Relaxed structures from a DFT study of gaseous Cu(allyl); name: (allyl)copper

They can include metastable forms and fragments. An ion may have rearranged or come apart. Learned potentials proposed many of the starting structures.

The neutral form of Cu(allyl) (3 C, 1 Cu and 5 H atoms, singlet), relaxed in ωB97X-D3(BJ):
9
pbc="F F F"
Cu -0.106 2.454 0.456
C -0.487 0.598 0.787
C 0.485 -0.256 0.063
C 0.254 -0.929 -1.064
H -0.419 0.47 1.871
H -1.516 0.416 0.465
H 1.479 -0.324 0.505
H -0.717 -0.899 -1.551
H 1.026 -1.529 -1.533

The anion of Cu(allyl) (3 C, 1 Cu and 5 H atoms, charge -1, doublet), relaxed in ωB97X-D3(BJ):
9
pbc="F F F"
Cu -0.185 -2.323 -1.03
C -0.732 1.257 0.079
C -0.181 0.096 0.485
C 0.775 -0.756 -0.217
H -0.462 1.708 -0.873
H -1.49 1.761 0.671
H -0.521 -0.287 1.45
H 1.499 -1.218 0.464
H 1.297 -0.237 -1.028
